Relaxed structures: P213 ZrOS(100) on F-43m GaAs(100)

1 cell of ZrOS(100) on 2 of GaAs(100), with [001] along [001]; the film is strained by −1.0% and −1.0% in the plane and +1.1% along its normal. The learned potential PET-MAD placed the film on the substrate, for up to three pairs of terminations. DFT then relaxed up to 6 Å on each side of the interface, with the rest of the substrate held and the rest of the film rigid, and the same atoms of each slab alone.

The interface (16 As, 16 Ga, 14 O, 14 S and 14 Zr atoms), relaxed in r2SCAN+rVV10:
74
Lattice="3.9949 3.9949 0 -3.9949 3.9949 0 0 0 56" pbc="T T F"
Ga -3.994 3.994 7.493
As -0.006 2.286 7.588
As -0.003 5.702 7.588
Ga 1.994 1.995 9.096
Ga 1.993 5.991 9.095
As -2 3.992 10.543
As 1.999 3.991 10.542
Ga 0 0 11.951
Ga 0 3.995 11.951
As 0 1.998 13.363
As 0 5.992 13.363
Ga -1.998 1.998 14.775
Ga 1.998 1.998 14.775
As -1.998 3.995 16.188
As 1.997 3.995 16.188
Ga 0 0 17.6
Ga 0 3.995 17.6
As 0 1.998 19.013
As 0 5.992 19.013
Ga -1.998 1.998 20.425
Ga 1.998 1.998 20.425
As -1.998 3.995 21.838
As 1.997 3.995 21.838
Ga -0.009 3.985 23.237
Ga -3.984 4.003 23.266
As -0.014 5.969 24.645
As 0.032 2.02 24.674
Ga 1.992 5.925 26.018
Ga 2.029 2.036 26.127
As -2.132 3.923 27.396
As 2.229 4.052 27.604
Ga 0.004 4.007 28.546
Zr 0.297 0.57 29.651
O -0.036 2.534 29.821
S -1.126 5.372 30.107
O -2.982 3.271 31.069
S 2.276 4.519 31.131
Zr -0.993 3.125 31.602
Zr -0.448 6.608 32.438
O -0.279 4.582 32.899
S 0.971 1.892 32.955
S -2.326 2.58 33.922
O 2.968 3.793 34.042
Zr 0.957 4.011 34.478
Zr 0.425 0.564 35.303
O 0.234 2.567 35.791
S -1.003 5.245 35.866
S 2.314 4.568 36.809
O -2.998 3.329 36.884
Zr -0.996 3.136 37.371
Zr -0.446 6.584 38.189
S 0.982 1.903 38.749
O -0.254 4.58 38.674
S -2.334 2.579 39.696
O 2.977 3.82 39.768
Zr 0.973 4.008 40.255
Zr 0.425 0.564 41.072
O 0.234 2.567 41.561
S -1.003 5.245 41.636
S 2.314 4.568 42.579
O -2.998 3.329 42.654
Zr -0.996 3.136 43.141
Zr -0.468 6.592 43.949
O -0.252 4.593 44.424
S 0.968 1.897 44.49
S -2.321 2.581 45.512
O 2.944 3.807 45.529
Zr 0.948 4.008 46.01
Zr 0.381 0.518 46.843
O 0.309 2.506 47.308
S -0.989 5.198 47.373
S 2.204 4.616 48.392
Zr -1.255 3.036 48.491
O -3.083 3.506 48.498

The strained slab of P213 ZrOS(100) alone (14 O, 14 S and 14 Zr atoms), relaxed in r2SCAN+rVV10:
42
Lattice="3.9949 3.9949 0 -3.9949 3.9949 0 0 0 32" pbc="T T F"
O 0.09 2.687 6.735
Zr 0.551 0.862 6.766
S -1.026 5.354 6.843
O -2.927 3.265 7.934
S 2.372 4.556 7.853
Zr -0.946 3.194 8.369
Zr -0.427 6.614 9.209
S 0.998 1.885 9.7
O -0.23 4.614 9.696
S -2.31 2.592 10.742
O 2.979 3.806 10.811
Zr 0.98 4.032 11.266
Zr 0.444 0.564 12.081
O 0.252 2.566 12.57
S -0.984 5.245 12.645
S 2.332 4.567 13.588
O -2.98 3.329 13.663
Zr -0.977 3.136 14.15
Zr -0.427 6.583 14.968
S 1.001 1.903 15.528
O -0.236 4.58 15.453
S -2.316 2.579 16.474
O 2.996 3.819 16.547
Zr 0.992 4.008 17.034
Zr 0.444 0.564 17.851
O 0.252 2.566 18.34
S -0.984 5.245 18.414
O -2.98 3.329 19.433
S 2.332 4.567 19.358
Zr -0.977 3.136 19.92
Zr -0.449 6.592 20.727
O -0.233 4.593 21.203
S 0.986 1.896 21.268
S -2.303 2.581 22.291
O 2.963 3.807 22.308
Zr 0.967 4.008 22.789
Zr 0.4 0.517 23.622
O 0.327 2.506 24.087
S -0.97 5.198 24.152
S 2.222 4.615 25.171
Zr -1.236 3.036 25.27
O -3.064 3.505 25.276

The interface (16 As, 16 Ga, 14 O, 14 S and 14 Zr atoms), relaxed in r2SCAN+rVV10:
74
Lattice="3.9949 3.9949 0 -3.9949 3.9949 0 0 0 57.6" pbc="T T F"
As 0.002 5.972 6.938
Ga -1.498 5.989 8.723
Ga 1.494 5.989 8.73
As -1.999 3.994 10.05
As 1.998 3.991 10.051
Ga 0 0.022 11.483
Ga -0.001 3.974 11.482
As 0 1.998 12.898
As 0 5.992 12.898
Ga -1.998 1.998 14.31
Ga 1.998 1.998 14.31
As -1.998 3.995 15.722
As 1.997 3.995 15.722
Ga 0 0 17.135
Ga 0 3.995 17.135
As 0 1.998 18.547
As 0 5.992 18.547
Ga -1.998 1.998 19.96
Ga 1.998 1.998 19.96
As -1.998 3.995 21.372
As 1.997 3.995 21.372
Ga 0 0 22.785
Ga 0 3.995 22.785
As -0.008 1.996 24.194
As 0.007 5.993 24.19
Ga 2.001 2.005 25.586
Ga 1.991 5.977 25.62
As -1.996 4.008 26.99
As 1.983 3.972 27.027
Ga 0.017 0.096 28.4
Ga -0.036 3.897 28.437
S 0.162 6.006 29.577
As -0.097 1.971 29.931
O -1.893 4.084 30.726
Zr -1.736 5.911 31.309
Zr -2.221 2.597 31.936
O -0.203 6.885 32.422
S 1.088 4.043 32.453
O -0.917 2.023 33.476
S -2.183 4.706 33.567
Zr 3.213 4.034 34.019
Zr -0.219 3.457 34.835
O 1.781 3.283 35.319
S 0.476 6.033 35.387
S -0.203 1.359 36.339
O -1.442 4.037 36.414
Zr -1.635 6.039 36.901
Zr -2.182 2.594 37.719
O -0.191 6.781 38.204
S 1.127 4.022 38.279
S -2.192 4.7 39.225
O -0.951 2.022 39.298
Zr 3.233 4.013 39.785
Zr -0.212 3.465 40.602
O 1.791 3.274 41.09
S 0.474 6.032 41.165
S -0.203 1.359 42.109
O -1.442 4.037 42.184
Zr -1.635 6.039 42.671
Zr -2.182 2.594 43.489
S 1.127 4.022 44.049
O -0.191 6.781 43.974
S -2.204 4.721 44.969
O -0.948 2.003 45.083
Zr 3.225 3.994 45.571
Zr -0.162 3.454 46.323
S 0.485 6.057 46.834
O 1.797 3.365 46.97
O -1.455 4.12 47.742
S -0.227 1.47 48.107
Zr -1.534 6.006 48.469
Zr -2.288 2.871 49.115
O -0.157 6.682 49.644
S -1.856 4.581 50.67

The strained slab of P213 ZrOS(100) alone (14 O, 14 S and 14 Zr atoms), relaxed in r2SCAN+rVV10:
42
Lattice="3.9949 3.9949 0 -3.9949 3.9949 0 0 0 34.56" pbc="T T F"
S 0.368 6.351 6.809
O -1.533 4.069 7.835
Zr -1.352 5.937 8.336
Zr -2.217 2.678 8.988
S 1.245 3.962 9.374
O -0.098 6.718 9.735
O -0.881 2.009 10.521
S -2.167 4.696 10.642
Zr 3.232 4.039 11.14
Zr -0.23 3.438 11.902
O 1.776 3.269 12.394
S 0.488 6.001 12.508
S -0.201 1.34 13.425
O -1.44 4.018 13.5
Zr -1.633 6.02 13.987
Zr -2.18 2.575 14.804
O -0.189 6.762 15.289
S 1.129 4.004 15.364
S -2.19 4.682 16.311
O -0.949 2.003 16.384
Zr 3.234 3.994 16.87
Zr -0.21 3.447 17.688
O 1.793 3.255 18.176
S 0.476 6.014 18.251
S -0.201 1.34 19.194
O -1.44 4.018 19.269
Zr -1.633 6.02 19.756
Zr -2.18 2.575 20.574
S 1.129 4.004 21.134
O -0.189 6.762 21.059
S -2.203 4.702 22.055
O -0.946 1.984 22.169
Zr 3.226 3.975 22.657
Zr -0.161 3.435 23.408
S 0.486 6.038 23.92
O 1.799 3.346 24.055
O -1.453 4.102 24.827
S -0.225 1.452 25.192
Zr -1.532 5.988 25.555
Zr -2.286 2.852 26.201
O -0.155 6.664 26.729
S -1.854 4.562 27.755

The interface (16 As, 16 Ga, 14 O, 14 S and 14 Zr atoms), relaxed in r2SCAN+rVV10:
74
Lattice="3.9949 3.9949 0 -3.9949 3.9949 0 0 0 57.6" pbc="T T F"
As 0.002 5.972 7.247
Ga -1.498 5.989 9.032
Ga 1.494 5.989 9.039
As -1.999 3.994 10.359
As 1.998 3.991 10.36
Ga 0 0.022 11.792
Ga -0.001 3.974 11.791
As 0 1.998 13.207
As 0 5.992 13.207
Ga -1.998 1.998 14.619
Ga 1.998 1.998 14.619
As -1.998 3.995 16.032
As 1.997 3.995 16.032
Ga 0 0 17.444
Ga 0 3.995 17.444
As 0 1.998 18.857
As 0 5.992 18.857
Ga -1.998 1.998 20.269
Ga 1.998 1.998 20.269
As -1.998 3.995 21.681
As 1.997 3.995 21.681
Ga 0 0 23.094
Ga 0 3.995 23.094
As -0.001 1.997 24.491
As 0 5.992 24.512
Ga -1.984 2.005 25.914
Ga 1.982 1.984 25.913
As -1.998 3.992 27.335
As 1.993 3.991 27.302
Ga 0.02 4.004 28.732
Ga 3.967 3.985 28.723
S -0.054 6 30.034
As 0.037 1.984 30.076
O 1.895 3.99 31.279
Zr 1.902 5.857 31.72
Zr 1.306 2.578 32.502
O -0.643 2.854 32.94
S -3.31 3.987 32.947
O -1.328 5.979 33.97
S 1.379 4.692 34.072
Zr -1.222 4.002 34.539
Zr 3.339 3.43 35.334
O -2.651 3.261 35.839
S 0.046 2.007 35.889
S -0.637 5.325 36.846
O 2.12 4.008 36.921
Zr 1.926 6.01 37.408
Zr 1.379 2.565 38.226
O -0.625 2.757 38.711
S -3.301 3.994 38.785
S 1.369 4.671 39.732
O -1.385 5.988 39.805
Zr -1.196 3.984 40.292
Zr 3.349 3.436 41.109
O -2.638 3.245 41.597
S 0.041 2.009 41.672
S -0.637 5.325 42.616
O 2.12 4.008 42.691
Zr 1.926 6.01 43.178
Zr 1.379 2.565 43.995
O -0.625 2.757 44.48
S -3.301 3.994 44.555
S 1.379 4.651 45.524
O -1.375 6.011 45.594
Zr -1.204 4.013 46.015
Zr 3.312 3.416 46.987
S 0.033 1.944 47.32
O -2.627 3.212 47.295
S -0.578 5.238 48.377
O 2.082 3.964 48.651
Zr -2.041 2.091 48.93
Zr 1.222 2.177 49.498
O -0.521 2.554 50.165
S -3.197 3.835 50.366

The strained slab of P213 ZrOS(100) alone (14 O, 14 S and 14 Zr atoms), relaxed in r2SCAN+rVV10:
42
Lattice="3.9949 3.9949 0 -3.9949 3.9949 0 0 0 33.6" pbc="T T F"
S -0.787 5.388 7.194
O 1.9 4.078 7.325
Zr 1.561 5.835 7.962
Zr 1.455 2.576 8.582
O -0.667 2.694 8.855
S -3.396 4.024 9.123
S 1.308 4.655 10.172
O -1.427 5.976 10.216
Zr -1.219 3.928 10.513
Zr 3.369 3.416 11.48
O -2.622 3.235 11.902
S 0.019 2.001 11.983
S -0.64 5.308 12.946
O 2.116 3.991 13.021
Zr 1.923 5.994 13.508
Zr 1.376 2.549 14.326
O -0.628 2.74 14.811
S -3.305 3.977 14.886
S 1.366 4.655 15.833
O -1.388 5.972 15.905
Zr -1.2 3.968 16.392
Zr 3.346 3.42 17.209
O -2.641 3.229 17.698
S 0.037 1.992 17.772
S -0.64 5.308 18.716
O 2.116 3.991 18.791
Zr 1.923 5.994 19.278
Zr 1.376 2.549 20.096
O -0.628 2.74 20.581
S -3.305 3.977 20.656
S 1.376 4.634 21.624
O -1.379 5.995 21.695
Zr -1.207 3.997 22.116
Zr 3.308 3.4 23.087
S 0.03 1.927 23.42
O -2.631 3.196 23.396
S -0.581 5.222 24.477
O 2.078 3.948 24.751
Zr -2.044 2.075 25.03
Zr 1.218 2.161 25.598
O -0.525 2.537 26.265
S -3.2 3.819 26.466
